Relaxed structures from a DFT study of gaseous IrI2; name: iridium diiodide

They can include metastable forms and fragments. An ion may have rearranged or come apart. Learned potentials proposed many of the starting structures.

The neutral form of IrI2 (2 I and 1 Ir atoms, quartet), relaxed in ωB97X-D3(BJ):
3
pbc="F F F"
Ir 0 0 0
I 2.317 -0.203 0.846
I -2.317 0.203 -0.846

The cation of IrI2 (2 I and 1 Ir atoms, charge +1, triplet), relaxed in ωB97X-D3(BJ):
3
pbc="F F F"
Ir 0.262 -0.589 -0.836
I 1.549 0.152 1.046
I -1.812 0.437 -0.21

The anion of IrI2 (2 I and 1 Ir atoms, charge -1, triplet), relaxed in ωB97X-D3(BJ):
3
pbc="F F F"
Ir -0.001 0.001 0.001
I 2.393 -0.211 0.882
I -2.392 0.21 -0.884
